Relaxed structures from a DFT study of Sb on B's site in free-standing monolayer h-BN

They can include metastable forms and reference structures, such as a clean host or a free molecule. Learned potentials proposed many of the starting structures, and made any amorphous part.

A slab (B80N81Sb, charge +2), relaxed in r2SCAN+rVV10:
162
Lattice="22.4948 0 0 -11.2474 19.4811 0 0 0 16" pbc="T T F"
B -1.25 10.822 6.846
B 1.25 10.822 6.848
N -1.25 12.265 6.833
N 1.25 12.265 6.836
B -2.5 12.988 6.844
B 0 12.987 6.831
B 2.501 12.988 6.85
N 0 14.431 6.833
B -1.25 15.153 6.844
B 1.251 15.153 6.848
B 9.998 0.001 6.908
B 12.498 0.001 6.911
N 9.997 1.444 6.926
N 12.498 1.444 6.929
B 11.248 2.165 6.927
N 11.248 3.608 6.934
B 9.997 4.329 6.942
B 12.498 4.329 6.943
N 9.998 5.772 6.938
N 12.498 5.772 6.938
B 8.748 6.493 6.943
B 11.248 6.494 6.935
B 13.747 6.493 6.944
N -3.75 7.935 6.924
N -1.25 7.934 6.918
N 1.25 7.934 6.918
N 3.75 7.935 6.926
N 6.249 7.935 6.931
N 8.748 7.937 6.936
N 11.248 7.937 6.939
N 13.747 7.937 6.935
N 16.246 7.935 6.929
B -4.999 8.657 6.911
B -2.5 8.656 6.898
B 0 8.656 6.893
B 2.5 8.656 6.899
B 5 8.658 6.914
B 7.499 8.658 6.931
B 9.998 8.659 6.945
B 12.497 8.659 6.944
B 14.997 8.658 6.928
N -5 10.101 6.888
N -2.5 10.1 6.862
N 0 10.099 6.854
N 2.5 10.1 6.865
N 5 10.101 6.893
N 7.5 10.102 6.933
N 14.996 10.102 6.929
B -6.249 10.823 6.91
B -3.75 10.822 6.867
B 3.75 10.822 6.872
B 6.25 10.823 6.916
N -6.25 12.266 6.922
N -3.75 12.266 6.86
N 3.751 12.266 6.867
N 6.25 12.266 6.93
B -5 12.988 6.895
B 5.001 12.988 6.904
N -5.001 14.432 6.914
N -2.501 14.431 6.85
N 2.501 14.431 6.857
N 5.002 14.432 6.924
B -3.751 15.153 6.889
B 3.751 15.153 6.898
N -3.751 16.597 6.913
N -1.25 16.596 6.859
N 1.251 16.596 6.863
N 3.752 16.597 6.923
B -2.501 17.318 6.894
B 0 17.317 6.867
B 2.501 17.318 6.901
N -2.5 18.761 6.92
N 0 18.76 6.887
N 2.5 18.761 6.926
B 7.499 0.001 6.984
B 14.996 0.001 6.992
N 7.496 1.444 7.007
N 15 1.444 7.014
B 8.746 2.165 6.963
B 13.749 2.165 6.968
N 8.747 3.607 6.965
N 13.748 3.607 6.968
B 7.498 4.328 6.995
B 14.998 4.328 6.999
N -2.502 5.773 7.038
N 2.502 5.773 7.037
N 4.998 5.769 7.01
N 7.498 5.771 6.967
N 14.997 5.771 6.968
N 17.497 5.769 7.013
B -3.75 6.493 6.989
B -1.251 6.492 6.998
B 1.251 6.492 6.998
B 3.75 6.494 6.988
B 6.248 6.492 6.966
B 16.247 6.492 6.967
N 9.998 10.102 6.97
N 12.497 10.102 6.968
B 8.749 10.824 6.97
B 11.248 10.824 7
B 13.746 10.824 6.966
N 8.75 12.268 7.016
N 13.745 12.268 7.011
B -7.499 12.986 6.987
B 7.499 12.986 6.995
N -7.499 14.428 7.036
N 7.499 14.428 7.045
B -6.25 15.152 6.995
B 6.251 15.152 7.005
B -5 17.318 6.994
B 5 17.318 7.004
N -4.997 18.761 7.033
N 4.997 18.761 7.043
B 6.246 2.165 7.091
B 16.249 2.165 7.098
N 6.248 3.607 7.065
N 16.247 3.607 7.07
B 4.998 4.327 7.092
B 17.497 4.327 7.097
N 0 5.771 7.053
N 11.248 12.266 7.07
B 10 12.989 7.099
B 12.496 12.989 7.096
N -6.25 16.596 7.051
N 6.25 16.595 7.061
B 5.008 0.001 7.172
B 17.487 0.001 7.181
N 4.998 1.445 7.213
N 17.497 1.445 7.221
N 3.751 3.606 7.214
N 18.745 3.606 7.219
B -2.505 4.336 7.176
B 0 4.336 7.216
B 2.505 4.336 7.173
N 10 14.43 7.222
N 12.496 14.43 7.218
B -8.744 15.143 7.175
B 8.745 15.143 7.181
B -7.492 17.313 7.215
B 7.492 17.313 7.224
N -1.259 3.624 7.296
N 1.259 3.624 7.294
N -8.738 16.578 7.295
N 8.738 16.578 7.301
N -7.479 18.759 7.293
N 7.479 18.759 7.301
B 3.749 2.164 7.351
B 18.746 2.164 7.357
B 11.248 15.152 7.357
N 2.512 1.45 7.627
N 19.984 1.45 7.631
B -1.262 2.22 7.641
B 1.263 2.22 7.639
N 11.248 16.582 7.631
B -9.956 17.278 7.641
B 9.957 17.278 7.644
B -8.693 19.465 7.639
B 8.694 19.465 7.644
N 0.001 1.639 7.991
N -9.827 18.662 7.991
N 9.829 18.662 7.994
Sb 0.002 0.001 9.169

A slab (B80N81Sb, charge +1, net moment 1 μB), relaxed in r2SCAN+rVV10:
162
Lattice="22.4948 0 0 -11.2474 19.4811 0 0 0 16" pbc="T T F"
N 0 10.099 6.848
B -1.25 10.821 6.841
B 1.25 10.821 6.841
N -1.25 12.265 6.824
N 1.251 12.265 6.823
B -2.501 12.988 6.842
B 0 12.987 6.82
B 2.501 12.988 6.841
N 0 14.431 6.824
N 2.502 14.431 6.848
B -1.25 15.153 6.842
B 1.251 15.153 6.841
B 9.998 0.001 6.931
B 12.498 0.001 6.93
N -3.75 7.935 6.939
N -1.25 7.933 6.925
N 1.25 7.933 6.925
N 3.75 7.935 6.939
B -4.999 8.657 6.929
B -2.5 8.656 6.905
B 0 8.655 6.896
B 2.5 8.656 6.905
B 5 8.657 6.929
N -5 10.101 6.902
N -2.5 10.1 6.863
N 2.5 10.1 6.862
N 5 10.101 6.901
B -6.249 10.823 6.93
B -3.75 10.822 6.873
B 3.75 10.822 6.872
B 6.25 10.822 6.928
N -6.25 12.266 6.94
N -3.751 12.266 6.864
N 3.751 12.266 6.862
N 6.25 12.266 6.938
B -5.001 12.988 6.907
B 5.001 12.988 6.904
N -5.002 14.432 6.927
N -2.501 14.431 6.85
N 5.002 14.432 6.924
B -3.751 15.153 6.898
B 3.752 15.153 6.895
N -3.752 16.597 6.928
N -1.251 16.596 6.864
N 1.251 16.596 6.863
N 3.752 16.597 6.925
B -2.501 17.318 6.907
B 0 17.317 6.874
B 2.501 17.318 6.905
N -2.5 18.761 6.941
N 0 18.761 6.903
N 2.5 18.761 6.939
B 7.499 0.001 7.012
B 14.996 0.001 7.009
N 7.496 1.444 7.041
N 9.997 1.444 6.957
N 12.498 1.444 6.956
N 14.999 1.444 7.038
B 8.746 2.165 6.998
B 11.248 2.165 6.959
B 13.749 2.165 6.996
N 8.747 3.607 7.004
N 11.248 3.608 6.971
N 13.748 3.607 7.002
B 7.498 4.329 7.034
B 9.997 4.329 6.981
B 12.498 4.329 6.981
B 14.997 4.329 7.032
N 4.998 5.769 7.039
N 7.498 5.771 7.003
N 9.998 5.772 6.978
N 12.497 5.772 6.978
N 14.997 5.771 7.002
N 17.497 5.769 7.038
B -3.75 6.493 7.009
B -1.25 6.492 7.013
B 1.251 6.492 7.013
B 3.75 6.493 7.01
B 6.248 6.492 6.997
B 8.748 6.493 6.981
B 11.248 6.494 6.975
B 13.747 6.493 6.98
B 16.247 6.492 6.996
N 6.249 7.935 6.955
N 8.748 7.937 6.97
N 11.248 7.937 6.978
N 13.747 7.937 6.97
N 16.246 7.935 6.955
B 7.499 8.658 6.958
B 9.998 8.659 6.98
B 12.497 8.659 6.981
B 14.997 8.658 6.958
N 7.5 10.102 6.955
N 9.998 10.102 7.002
N 12.497 10.102 7.002
N 14.996 10.102 6.956
B 8.749 10.824 6.996
B 11.248 10.824 7.032
B 13.746 10.824 6.996
N 8.75 12.268 7.038
N 13.745 12.268 7.039
B -7.499 12.986 7.01
B 7.499 12.986 7.008
B -6.25 15.152 7.015
B 6.251 15.152 7.012
B -5 17.318 7.016
B 5 17.318 7.012
B 6.246 2.165 7.127
B 16.249 2.165 7.125
N 6.249 3.607 7.103
N 16.247 3.607 7.101
B 4.998 4.327 7.126
B 17.497 4.327 7.125
N -2.502 5.773 7.057
N 0 5.771 7.071
N 2.502 5.773 7.058
N 11.248 12.266 7.101
B 9.999 12.989 7.125
B 12.496 12.989 7.126
N -7.499 14.428 7.059
N 7.499 14.428 7.056
N -6.249 16.595 7.073
N 6.25 16.595 7.069
N -4.997 18.761 7.06
N 4.997 18.761 7.057
B 5.009 0.001 7.202
B 17.487 0.001 7.199
N 4.999 1.445 7.248
N 17.496 1.445 7.245
N 3.751 3.606 7.247
N 18.744 3.606 7.246
B -2.505 4.337 7.199
B 0 4.336 7.239
B 2.506 4.337 7.2
N 9.999 14.43 7.246
N 12.496 14.43 7.247
B -8.744 15.143 7.201
B 8.745 15.143 7.199
B -7.492 17.313 7.241
B 7.492 17.313 7.238
N -1.259 3.625 7.319
N 1.26 3.625 7.32
N -8.737 16.578 7.321
N 8.738 16.578 7.319
N -7.478 18.759 7.321
N 7.478 18.759 7.319
B 3.749 2.164 7.386
B 18.746 2.164 7.383
B 11.248 15.152 7.384
N 2.512 1.45 7.661
N 19.983 1.45 7.659
B -1.263 2.221 7.668
B 1.263 2.222 7.669
N 11.247 16.581 7.66
B -9.955 17.276 7.67
B 9.955 17.276 7.669
B -8.692 19.464 7.67
B 8.692 19.464 7.668
N 0 1.642 8.019
N -9.825 18.66 8.02
N 9.825 18.66 8.019
Sb -0.001 0 9.18

A slab (B80N81Sb), relaxed in r2SCAN+rVV10:
162
Lattice="22.4948 0 0 -11.2474 19.4811 0 0 0 16" pbc="T T F"
N 0 10.099 6.844
B -1.25 10.821 6.835
B 1.25 10.821 6.835
N -1.25 12.265 6.814
N 1.251 12.265 6.813
B -2.501 12.988 6.835
B 0 12.987 6.809
B 2.501 12.988 6.833
N -2.502 14.432 6.843
N 0 14.431 6.813
N 2.502 14.432 6.841
B -1.251 15.153 6.835
B 1.251 15.153 6.833
B 9.997 0.001 6.944
B 12.498 0.001 6.941
N -3.75 7.935 6.947
N -1.25 7.933 6.93
N 1.25 7.933 6.932
B -4.999 8.657 6.939
B -2.5 8.656 6.909
B 0 8.655 6.898
B 2.5 8.656 6.911
B 5 8.657 6.944
N -5 10.101 6.908
N -2.5 10.099 6.86
N 2.5 10.099 6.862
N 5 10.101 6.91
B -6.249 10.823 6.94
B -3.75 10.822 6.872
B 3.75 10.822 6.874
B 6.25 10.823 6.941
N -6.25 12.266 6.947
N -3.751 12.266 6.86
N 3.751 12.266 6.859
N 6.25 12.266 6.947
B -5.001 12.988 6.909
B 5.001 12.988 6.907
N -5.002 14.432 6.93
N 5.002 14.432 6.926
B -3.752 15.153 6.898
B 3.752 15.153 6.894
N -3.752 16.597 6.932
N -1.251 16.596 6.862
N 1.251 16.596 6.859
N 3.752 16.597 6.926
B -2.501 17.318 6.911
B 0 17.318 6.874
B 2.501 17.318 6.907
N 0 18.761 6.911
N 2.501 18.761 6.947
B 7.499 0.001 7.028
B 14.996 0.001 7.022
N 9.997 1.444 6.978
N 12.498 1.444 6.975
B 8.746 2.164 7.023
B 11.248 2.165 6.982
B 13.749 2.165 7.018
N 8.747 3.607 7.034
N 11.248 3.608 7
N 13.748 3.607 7.029
B 9.997 4.329 7.013
B 12.498 4.329 7.01
N 7.498 5.771 7.034
N 9.998 5.772 7.011
N 12.497 5.772 7.009
N 14.997 5.771 7.028
B -3.75 6.493 7.023
B -1.25 6.492 7.025
B 1.25 6.492 7.026
B 3.75 6.493 7.028
B 6.248 6.492 7.023
B 8.748 6.493 7.013
B 11.248 6.494 7.007
B 13.747 6.493 7.008
B 16.247 6.492 7.016
N 3.75 7.935 6.951
N 6.249 7.935 6.977
N 8.748 7.937 7
N 11.248 7.937 7.009
N 13.747 7.937 6.996
N 16.246 7.935 6.972
B 7.499 8.658 6.982
B 9.998 8.659 7.01
B 12.497 8.659 7.008
B 14.997 8.658 6.977
N 7.5 10.102 6.975
N 9.998 10.102 7.029
N 12.497 10.102 7.028
N 14.996 10.102 6.972
B 8.749 10.824 7.018
B 13.746 10.824 7.017
B -7.499 12.986 7.024
B 7.499 12.986 7.022
B -6.25 15.152 7.025
B 6.251 15.152 7.021
B -5 17.318 7.027
B 5.001 17.318 7.021
N -2.5 18.761 6.951
N 7.496 1.444 7.064
N 14.999 1.444 7.058
B 16.249 2.165 7.148
N 6.249 3.608 7.133
N 16.246 3.608 7.126
B 7.498 4.329 7.065
B 14.998 4.329 7.058
B 17.497 4.327 7.148
N -2.502 5.773 7.072
N 0 5.771 7.084
N 2.502 5.773 7.076
N 4.998 5.769 7.064
N 17.497 5.769 7.058
B 11.248 10.824 7.059
N 8.75 12.268 7.058
N 11.248 12.266 7.127
N 13.745 12.268 7.058
B 9.999 12.989 7.149
B 12.496 12.989 7.149
N -7.499 14.428 7.073
N 7.499 14.428 7.07
N -6.249 16.595 7.085
N 6.25 16.596 7.079
N -4.997 18.761 7.076
N 4.997 18.761 7.069
B 5.008 0.001 7.223
B 17.487 0.001 7.217
B 6.246 2.165 7.155
B -2.505 4.336 7.219
B 2.505 4.336 7.223
B 4.998 4.327 7.155
B -8.744 15.143 7.221
B 8.745 15.143 7.218
N 4.999 1.445 7.275
N 17.496 1.445 7.269
N -1.26 3.626 7.34
N 1.26 3.625 7.341
N 3.751 3.607 7.274
N 18.744 3.607 7.27
B 0 4.336 7.257
N 9.999 14.429 7.27
N 12.496 14.429 7.271
N -8.737 16.577 7.341
N 8.737 16.577 7.338
B -7.492 17.313 7.258
B 7.492 17.313 7.254
N -7.478 18.759 7.342
N 7.478 18.759 7.337
B 3.749 2.164 7.414
B 18.746 2.164 7.409
B 11.247 15.152 7.41
N 2.512 1.45 7.691
N 19.983 1.45 7.688
B -1.263 2.223 7.696
B 1.263 2.223 7.697
N 11.247 16.58 7.689
B -9.953 17.275 7.697
B 9.953 17.275 7.695
B -8.69 19.463 7.698
B 8.69 19.463 7.694
N 0 1.646 8.047
N -9.821 18.657 8.048
N 9.821 18.657 8.046
Sb -0.001 -0.001 9.191

A slab (B80N81Sb, charge -1, net moment 1 μB), relaxed in r2SCAN+rVV10:
162
Lattice="22.4948 0 0 -11.2474 19.4811 0 0 0 16" pbc="T T F"
N -3.749 7.937 6.846
N -1.249 7.937 6.843
B -4.998 8.657 6.838
B -2.498 8.656 6.82
B 0.001 8.655 6.823
B 2.499 8.655 6.844
N -4.999 10.101 6.811
N -2.499 10.101 6.78
N 0.001 10.101 6.777
N 2.5 10.1 6.8
N 4.999 10.1 6.841
B -6.248 10.824 6.837
B -3.749 10.823 6.787
B -1.249 10.822 6.766
B 1.25 10.822 6.776
B 3.75 10.823 6.811
N -6.248 12.265 6.845
N -3.749 12.266 6.78
N -1.249 12.266 6.752
N 1.25 12.266 6.759
N 3.75 12.266 6.797
B -5 12.989 6.819
B -2.5 12.988 6.766
B 0.001 12.988 6.753
B 2.501 12.988 6.776
B 5.001 12.99 6.834
N -4.998 14.431 6.842
N -2.499 14.431 6.777
N 0 14.431 6.758
N 2.5 14.431 6.781
N 5 14.431 6.847
B -3.751 15.154 6.822
B -1.25 15.153 6.775
B 1.251 15.153 6.776
B 3.753 15.154 6.822
N -1.25 16.596 6.799
N 1.25 16.595 6.797
N 3.75 16.595 6.847
B -2.502 17.317 6.843
B 0 17.317 6.81
B 2.503 17.317 6.834
N -0.001 18.76 6.841
B 9.996 -0.001 6.873
B 12.499 -0.001 6.863
B 15.002 -0.001 6.923
N 9.995 1.442 6.902
N 12.498 1.443 6.889
N 15 1.443 6.949
B 8.741 2.162 6.948
B 11.247 2.163 6.9
B 13.752 2.162 6.919
N 11.246 3.607 6.913
N 13.748 3.607 6.925
B 9.995 4.327 6.93
B 12.498 4.327 6.914
B 15.001 4.326 6.947
N 9.996 5.771 6.924
N 12.497 5.771 6.909
N 14.997 5.772 6.917
N 17.497 5.771 6.941
B -3.747 6.492 6.913
B -1.248 6.49 6.928
B 1.249 6.49 6.945
B 6.243 6.489 6.948
B 8.745 6.492 6.93
B 11.246 6.493 6.912
B 13.748 6.493 6.903
B 16.25 6.491 6.905
N 1.25 7.936 6.857
N 3.749 7.935 6.881
N 6.247 7.934 6.903
N 8.747 7.936 6.913
N 11.247 7.936 6.909
N 13.747 7.937 6.889
N 16.247 7.936 6.864
B 4.997 8.656 6.874
B 7.496 8.658 6.9
B 9.997 8.66 6.914
B 12.497 8.66 6.903
B 14.997 8.659 6.87
N 7.498 10.102 6.889
N 9.998 10.102 6.925
N 12.497 10.102 6.916
N 14.996 10.102 6.863
B 6.249 10.824 6.863
B 8.749 10.828 6.919
B 11.247 10.828 6.946
B 13.746 10.827 6.904
N 6.249 12.266 6.864
N 8.75 12.268 6.948
N 13.747 12.267 6.939
B -7.498 12.99 6.912
B 7.5 12.992 6.923
B -6.25 15.154 6.927
B 6.253 15.157 6.92
N -3.75 16.596 6.856
B -5.003 17.318 6.944
B 5.005 17.318 6.92
N -2.501 18.76 6.881
N 2.5 18.76 6.864
B 7.493 -0.001 6.953
N 7.493 1.442 6.989
B 16.257 2.161 7.022
N 8.745 3.606 6.956
N 16.247 3.608 7.003
B 7.491 4.325 6.989
B 17.503 4.324 7.024
N -2.501 5.777 6.961
N 0 5.775 6.992
N 2.5 5.772 6.996
N 4.995 5.768 6.989
N 7.496 5.77 6.957
B 3.746 6.49 6.954
N 11.248 12.267 7.001
B 10 12.998 7.021
B 12.497 12.996 7.023
N -7.495 14.427 6.959
N 7.498 14.429 6.959
N -6.246 16.594 6.991
N 6.249 16.595 6.963
N -4.998 18.759 6.995
N 4.998 18.76 6.96
N 17.499 1.445 7.12
B 6.236 2.16 7.078
N 6.245 3.605 7.057
N 18.745 3.61 7.134
B -2.499 4.333 7.101
B 2.496 4.328 7.142
B 4.988 4.32 7.079
N 10.001 14.432 7.119
N 12.499 14.429 7.133
B -8.744 15.15 7.1
B 8.749 15.158 7.082
B 7.505 17.32 7.105
B -6.251 19.478 7.141
B 6.254 19.479 7.082
N 4.994 1.442 7.19
N -1.259 3.631 7.23
N 3.746 3.603 7.19
B -0.001 4.332 7.165
N -8.732 16.575 7.229
N 8.743 16.584 7.172
B -7.496 17.314 7.164
N 7.486 18.761 7.172
B 3.729 2.153 7.325
B 18.76 2.158 7.252
N 1.255 3.623 7.255
B 11.249 15.167 7.251
N -7.481 18.756 7.255
N 19.987 1.453 7.496
N 11.252 16.583 7.496
B 9.977 17.327 7.461
B 8.747 19.458 7.461
N 2.502 1.444 7.592
B -1.256 2.211 7.58
B 1.242 2.21 7.634
B -9.96 17.287 7.581
B -8.712 19.451 7.635
N 9.908 18.708 7.708
N -0.016 1.649 7.983
N -9.825 18.641 7.986
Sb 0.052 0.029 9.248

A slab (B80N81Sb, charge -1, net moment 1 μB), relaxed in HSE06:
162
Lattice="22.4557 0 0 -11.2278 19.4472 0 0 0 16" pbc="T T F"
B 12.477 0 6.834
B 13.725 6.482 6.843
N 11.228 7.923 6.847
N 13.724 7.923 6.827
N 16.22 7.923 6.829
B -4.988 8.643 6.831
B 12.476 8.645 6.836
B 14.972 8.644 6.822
N -4.989 10.085 6.816
N -2.493 10.085 6.831
N 0.001 10.085 6.846
N 2.496 10.084 6.85
N 4.99 10.083 6.846
N 7.486 10.084 6.846
N 12.476 10.085 6.843
N 14.971 10.085 6.819
B -6.237 10.806 6.82
B -3.741 10.805 6.82
B -1.246 10.804 6.831
B 1.249 10.804 6.834
B 3.744 10.805 6.832
B 6.238 10.806 6.834
B 13.723 10.809 6.844
N -6.236 12.245 6.833
N -3.741 12.246 6.819
N -1.246 12.246 6.816
N 1.249 12.245 6.808
N 3.743 12.245 6.801
N 6.238 12.244 6.816
B -4.99 12.967 6.834
B -2.494 12.966 6.82
B 0.001 12.966 6.808
B 2.497 12.966 6.796
B 4.993 12.968 6.801
N -2.494 14.406 6.826
N 0.001 14.406 6.801
N 2.496 14.406 6.782
N 4.991 14.406 6.795
B -1.247 15.127 6.819
B 1.249 15.127 6.792
B 3.746 15.128 6.788
B 6.243 15.131 6.846
N -1.247 16.567 6.831
N 1.248 16.567 6.795
N 3.744 16.567 6.796
B 0.001 17.287 6.821
B 2.499 17.287 6.801
B 4.997 17.288 6.848
N 0 18.728 6.838
N 2.496 18.728 6.818
B 9.979 0 6.88
B 14.976 -0.001 6.857
N 9.978 1.441 6.899
N 12.476 1.441 6.851
N 14.975 1.441 6.879
B 11.227 2.159 6.876
B 13.729 2.159 6.863
N 11.227 3.601 6.88
N 13.724 3.601 6.866
N 16.22 3.601 6.936
B 9.978 4.32 6.909
B 12.477 4.32 6.864
B 14.976 4.319 6.883
N 9.979 5.761 6.893
N 12.476 5.762 6.853
N 14.972 5.762 6.857
N 17.468 5.762 6.904
B -3.74 6.482 6.904
B 8.73 6.481 6.909
B 11.227 6.482 6.862
B 16.223 6.48 6.86
N -3.741 7.925 6.856
N -1.246 7.925 6.891
N 1.249 7.924 6.918
N 3.743 7.923 6.924
N 6.237 7.921 6.907
N 8.732 7.922 6.877
B -2.493 8.643 6.857
B 0.002 8.642 6.885
B 2.495 8.642 6.897
B 4.989 8.642 6.893
B 7.484 8.643 6.876
B 9.98 8.645 6.856
N 9.981 10.085 6.853
B 8.734 10.809 6.853
B 11.228 10.81 6.868
N 8.735 12.247 6.869
N 11.229 12.246 6.92
N 13.723 12.247 6.882
B -7.485 12.968 6.878
B 7.488 12.97 6.851
B 9.983 12.977 6.939
N -7.481 14.402 6.931
N -4.988 14.406 6.86
N 7.486 14.404 6.877
B -6.239 15.129 6.925
B -3.743 15.128 6.856
N -3.742 16.567 6.888
N 6.239 16.567 6.882
B -2.497 17.288 6.873
N -2.496 18.728 6.903
N 4.99 18.728 6.882
B 7.481 -0.001 6.975
N 7.48 1.44 7.008
N 17.47 1.442 7.046
B 8.727 2.159 6.954
B 16.23 2.157 6.95
N 8.73 3.6 6.955
B 7.479 4.318 6.998
B 17.474 4.316 6.973
N -2.496 5.768 6.962
N 0.001 5.767 7.027
N 2.496 5.764 7.041
N 4.988 5.759 7.021
N 7.483 5.76 6.959
B -1.245 6.481 6.958
B 1.248 6.48 6.994
B 3.74 6.48 6.996
B 6.233 6.478 6.963
B 12.475 12.974 6.954
N 9.983 14.407 7.038
B 8.734 15.132 7
N -6.234 16.565 6.993
B -4.993 17.288 6.963
B 7.492 17.29 7.026
N -4.988 18.727 7.015
B 6.244 19.445 7.005
B 6.225 2.156 7.099
N 6.235 3.6 7.079
N 18.713 3.603 7.088
B -2.494 4.325 7.083
B 4.98 4.313 7.107
N 12.476 14.404 7.07
B -8.729 15.124 7.058
N 8.727 16.554 7.096
N 7.473 18.727 7.099
N 4.985 1.439 7.209
B 18.728 2.153 7.194
N -1.257 3.624 7.222
N 3.739 3.597 7.219
B -0.001 4.325 7.181
B 2.492 4.322 7.174
B 11.229 15.141 7.181
N -8.718 16.546 7.198
B -7.484 17.284 7.154
B -6.239 19.444 7.155
B 3.722 2.148 7.342
N 1.252 3.618 7.275
N -7.469 18.723 7.255
N 19.951 1.447 7.445
N 11.23 16.553 7.434
B 9.956 17.295 7.4
B 8.729 19.42 7.404
B -9.947 17.255 7.54
N 2.494 1.439 7.595
B -1.257 2.203 7.554
B 1.236 2.204 7.636
B -8.7 19.413 7.626
N 9.885 18.67 7.66
N -0.024 1.641 7.97
N -9.816 18.602 7.961
Sb 0.039 0.016 9.218

A slab (B80N81Sb, charge -2), relaxed in r2SCAN+rVV10:
162
Lattice="22.4948 0 0 -11.2474 19.4811 0 0 0 16" pbc="T T F"
N 9.989 18.754 6.665
N -3.747 7.938 6.941
B -4.995 8.657 6.94
B -2.496 8.655 6.936
N -4.997 10.102 6.928
N -2.498 10.102 6.921
N 0 10.101 6.941
B -6.247 10.826 6.941
B -3.748 10.823 6.922
B -1.249 10.822 6.928
N -6.246 12.267 6.943
N -3.748 12.266 6.922
N -1.25 12.266 6.927
N 1.248 12.265 6.949
B -4.999 12.991 6.938
B -2.5 12.988 6.928
B 0 12.987 6.941
N -2.499 14.43 6.942
N -0.002 14.429 6.949
B 10.002 17.402 6.935
B 8.824 19.442 6.934
B 9.994 -0.002 7.027
N 9.995 1.442 7.046
N 12.498 1.442 7.012
N 15.001 1.441 7.007
N 17.507 1.441 7.026
B 11.247 2.161 7.031
B 13.757 2.159 7.009
B 16.269 2.154 7.016
N 11.247 3.607 7.033
N 13.75 3.606 7.007
N 16.252 3.606 7.015
B 12.501 4.326 7.016
B 15.008 4.323 7.004
B 17.514 4.317 7.028
N -2.496 5.775 6.996
N 9.997 5.771 7.046
N 12.498 5.772 7.01
N 15 5.771 6.99
N 17.501 5.771 6.987
B -3.741 6.488 6.972
B -1.245 6.487 7.003
B 11.248 6.494 7.022
B 13.752 6.492 6.993
B 16.255 6.489 6.976
N -1.247 7.938 6.955
N 1.251 7.937 6.997
N 3.748 7.935 7.035
N 6.247 7.934 7.048
N 8.747 7.937 7.035
N 11.248 7.938 7.011
N 13.748 7.937 6.982
N 16.249 7.937 6.954
B 0.002 8.654 6.963
B 2.498 8.654 7.001
B 4.996 8.656 7.029
B 7.496 8.66 7.033
B 9.997 8.663 7.018
B 12.499 8.663 6.994
B 15 8.66 6.963
N 2.499 10.1 6.974
N 4.997 10.1 7.003
N 7.498 10.102 7.015
N 9.998 10.104 7.009
N 12.498 10.104 6.992
N 14.998 10.103 6.956
B 1.25 10.821 6.954
B 3.748 10.822 6.985
B 6.248 10.826 7.006
B 8.748 10.833 7.012
B 11.248 10.835 7.006
B 13.747 10.832 6.978
N 3.746 12.264 6.978
N 6.246 12.265 7.001
N 8.749 12.27 7.009
N 11.249 12.271 7.018
N 13.748 12.27 6.99
B -7.499 12.997 6.975
B 2.499 12.987 6.966
B 4.999 12.99 6.992
B 7.499 12.998 7.01
B 10 13.012 7.018
B 12.496 13.008 7.031
N -7.494 14.432 7
N -4.996 14.431 6.957
N 2.495 14.428 6.97
N 4.993 14.427 6.994
N 7.494 14.429 7.017
N 10.001 14.44 7.029
B -6.252 15.159 7.006
B -3.751 15.155 6.964
B -1.251 15.152 6.954
B 1.249 15.151 6.965
B 3.75 15.152 6.986
B 6.251 15.158 7.006
B 8.75 15.177 7.029
N -3.748 16.595 6.998
N -1.251 16.594 6.974
N 1.247 16.593 6.977
N 3.744 16.592 6.993
N 6.242 16.591 7.003
N 8.744 16.592 7.009
B -2.503 17.317 7.001
B -0.001 17.316 6.984
B 2.502 17.315 6.991
B 5.005 17.315 7.005
B 7.512 17.324 7.004
N -2.501 18.759 7.034
N -0.002 18.759 7.001
N 2.497 18.757 6.999
N 4.996 18.756 7.015
N 7.494 18.757 7.008
B 1.252 19.478 7.004
B 3.759 19.476 7.008
B 6.272 19.47 7.027
B 7.489 -0.002 7.095
N 7.492 1.442 7.131
B 18.787 2.14 7.099
B 8.739 2.161 7.09
N 8.745 3.606 7.094
N 18.753 3.605 7.082
B -2.486 4.32 7.075
B 7.488 4.323 7.128
B 9.995 4.326 7.057
N 0.003 5.775 7.068
N 2.499 5.771 7.119
N 4.995 5.767 7.131
N 7.496 5.77 7.094
B 1.249 6.487 7.06
B 3.743 6.486 7.095
B 6.241 6.487 7.091
B 8.744 6.492 7.058
N 12.499 14.438 7.086
B -8.749 15.168 7.079
B 11.247 15.2 7.101
N -6.244 16.596 7.071
B -5.005 17.319 7.062
N -5 18.76 7.12
N 20.018 1.435 7.185
B 6.229 2.157 7.216
N -1.249 3.619 7.184
N 6.244 3.605 7.197
B 0.001 4.321 7.199
B 4.982 4.316 7.216
N -8.737 16.59 7.188
N 11.252 16.618 7.187
B -7.505 17.321 7.202
N 4.99 1.44 7.313
N 1.252 3.615 7.321
N 3.742 3.601 7.313
B 2.489 4.319 7.25
N -7.491 18.757 7.322
B -6.262 19.477 7.251
B 3.714 2.144 7.437
B -1.244 2.164 7.453
B -9.996 17.322 7.455
N 2.489 1.437 7.672
B 1.214 2.187 7.694
B -8.746 19.439 7.695
N -0.046 1.62 7.988
N -9.868 18.631 7.989
Sb 0.027 0.017 9.335
